Relaxed surfaces of Sc3AuN (Imma)

Miller indices refer to the conventional cell with roughly a = 6.3 Å, b = 8.7 Å, c = 6.2 Å. A slab's termination, or an adsorbate's site, needn't be the most stable one. Unless it was free, the lattice is the bulk crystal's, which may come from another functional.

A (101) slab (4 Au, 4 N and 12 Sc atoms), relaxed in r2SCAN with the first 10 atoms held:
20
Lattice="6.1886 0 0 -0.0625 6.1883 0 0 0 21.8329" pbc="T T F"
Sc 4.77 4.468 6.266
N 3.07 3.111 6.546
N 6.109 6.181 6.546
Sc 4.43 1.373 6.58
Sc 1.672 4.839 6.58
Sc 1.333 1.744 6.781
Au 6.129 3.123 8.735
Sc 3.278 3.326 8.705
Sc 5.897 5.971 8.705
Au 3.046 6.175 8.675
Sc 1.648 1.432 10.572
N 0 0.01 10.936
Sc 4.744 1.675 10.851
N 3.053 3.094 10.936
Sc 1.374 4.522 10.851
Sc 4.468 4.767 11.134
Au 3.004 0.09 12.761
Au -0.002 3.065 12.769
Sc 0.146 0.148 13.047
Sc 2.917 2.946 13.047

A (101) slab with H added as an adsorbate (4 Au, 1 H, 4 N and 12 Sc atoms), relaxed in r2SCAN with the first 10 atoms held:
21
Lattice="6.1886 0 0 -0.0625 6.1883 0 0 0 21.8329" pbc="T T F"
Sc 0.147 0.148 6.272
Sc 2.916 2.946 6.272
Au 2.971 0.122 6.486
Au -0.03 3.093 6.47
Sc 4.373 4.861 8.123
N 6.184 0.005 8.429
Sc 4.843 1.776 8.429
N 3.058 3.099 8.429
Sc 1.273 4.422 8.429
Sc 1.744 1.337 8.735
Au 6.152 3.1 10.608
Sc 3.257 3.296 10.616
Sc 5.927 5.991 10.616
Au 3.051 6.169 10.642
Sc 1.278 1.798 12.545
Sc 4.393 1.298 12.776
N 3.079 3.064 12.794
Sc 1.747 4.876 12.776
N -0.032 6.173 12.793
Sc 4.815 4.423 13.007
H 3.385 5.84 13.817

A (101) slab with H added as an adsorbate (4 Au, 1 H, 4 N and 12 Sc atoms), relaxed in r2SCAN with the first 10 atoms held:
21
Lattice="6.1886 0 0 -0.0625 6.1883 0 0 0 21.8329" pbc="T T F"
Sc 0.147 0.148 6.272
Sc 2.916 2.946 6.272
Au 2.971 0.122 6.486
Au -0.03 3.093 6.47
Sc 4.373 4.861 8.123
N 6.184 0.005 8.429
Sc 4.843 1.776 8.429
N 3.058 3.099 8.429
Sc 1.273 4.422 8.429
Sc 1.744 1.337 8.735
Au 6.148 3.104 10.588
Sc 3.25 3.307 10.609
Sc 5.915 5.999 10.609
Au 3.093 0.001 10.703
Sc 1.332 1.744 12.564
Sc 4.439 1.38 12.761
N 3.065 3.114 12.8
Sc 1.666 4.83 12.761
N 6.107 6.186 12.8
Sc 4.773 4.465 12.985
H -0.002 3.066 13.718

A (101) slab (4 Au, 4 N and 12 Sc atoms), relaxed in r2SCAN with the first 10 atoms held:
20
Lattice="6.1886 0 0 -0.0625 6.1883 0 0 0 21.8329" pbc="T T F"
Sc 0.147 0.148 6.272
Sc 2.916 2.946 6.272
Au 2.971 0.122 6.486
Au -0.03 3.093 6.47
Sc 4.373 4.861 8.123
N 6.184 0.005 8.429
Sc 4.843 1.776 8.429
N 3.058 3.099 8.429
Sc 1.273 4.422 8.429
Sc 1.744 1.337 8.735
Au -0.031 3.094 10.644
Sc 3.259 3.32 10.599
Sc 5.903 5.99 10.599
Au 3.094 0.001 10.687
Sc 1.377 1.7 12.546
Sc 4.468 1.407 12.723
Sc 1.638 4.8 12.723
N 3.072 3.113 12.773
N 6.107 6.179 12.773
Sc 4.741 4.496 13.029

A (010) slab (4 Au, 4 N and 12 Sc atoms), relaxed in r2SCAN with the first 10 atoms held:
20
Lattice="6.2149 0 0 0 6.2247 0 0 0 21.7465" pbc="T T F"
Sc 4.661 1.556 6.319
Sc 4.661 4.669 6.319
N 6.176 0 6.542
N 3.146 3.112 6.542
Sc 1.554 1.556 6.835
Sc 1.554 4.669 6.835
Au 3.065 0 8.693
Sc 5.783 0 8.693
Au 0.042 3.112 8.693
Sc 3.54 3.112 8.693
Sc 1.554 1.556 10.585
Sc 1.554 4.669 10.585
N 0 0 10.906
N 3.107 3.112 10.906
Sc 4.661 1.556 11.079
Sc 4.661 4.669 11.079
Au 3.014 0 12.698
Au 0.094 3.112 12.698
Sc 0.244 0 13.008
Sc 2.863 3.112 13.008

A (010) slab with H added as an adsorbate (4 Au, 1 H, 4 N and 12 Sc atoms), relaxed in r2SCAN with the first 10 atoms held:
21
Lattice="6.2149 0 0 0 6.2247 0 0 0 21.7465" pbc="T T F"
Sc 0.288 0 6.237
Sc 2.819 3.112 6.237
Au 3.001 0 6.523
Au 0.106 3.112 6.523
Sc 4.661 1.556 8.061
Sc 4.661 4.669 8.061
N 0 0 8.377
N 3.107 3.112 8.377
Sc 1.554 1.556 8.693
Sc 1.554 4.669 8.693
Au 3.082 0 10.548
Sc 5.823 0 10.529
Sc 3.52 3.112 10.526
Au 0.066 3.112 10.663
Sc 1.59 1.543 12.425
Sc 1.59 4.682 12.425
N 0.006 0 12.719
N 3.159 3.112 12.716
Sc 4.67 1.536 12.878
Sc 4.67 4.688 12.878
H 3.262 0 13.637

A (010) slab with CO added as an adsorbate (4 Au, 1 C, 4 N, 1 O and 12 Sc atoms), relaxed in r2SCAN with the first 10 atoms held:
22
Lattice="6.2149 0 0 0 6.2247 0 0 0 21.7465" pbc="T T F"
Sc 0.288 0 6.237
Sc 2.819 3.112 6.237
Au 3.001 0 6.523
Au 0.106 3.112 6.523
Sc 4.661 1.556 8.061
Sc 4.661 4.669 8.061
N 0 0 8.377
N 3.107 3.112 8.377
Sc 1.554 1.556 8.693
Sc 1.554 4.669 8.693
Au 3.047 0 10.467
Au 0.061 3.113 10.546
Sc 5.806 0 10.556
Sc 3.517 3.112 10.57
Sc 1.562 1.523 12.491
Sc 1.562 4.701 12.49
N 6.149 0 12.589
N 3.141 3.113 12.664
Sc 4.586 1.509 13.09
Sc 4.586 4.716 13.089
C 2.954 0 13.31
O 3.941 0 14.306

A (010) slab (4 Au, 4 N and 12 Sc atoms), relaxed in r2SCAN with the first 10 atoms held:
20
Lattice="6.2149 0 0 0 6.2247 0 0 0 21.7465" pbc="T T F"
Sc 0.288 0 6.237
Sc 2.819 3.112 6.237
Au 3.001 0 6.523
Au 0.106 3.112 6.523
Sc 4.661 1.556 8.061
Sc 4.661 4.669 8.061
N 0 0 8.377
N 3.107 3.112 8.377
Sc 1.554 1.556 8.693
Sc 1.554 4.669 8.693
Sc 5.816 0 10.525
Sc 3.505 3.112 10.525
Au 3.063 0 10.621
Au 0.042 3.112 10.618
Sc 1.551 1.557 12.428
Sc 1.551 4.668 12.428
N 6.181 0 12.699
N 3.137 3.112 12.7
Sc 4.66 1.557 12.877
Sc 4.66 4.668 12.877
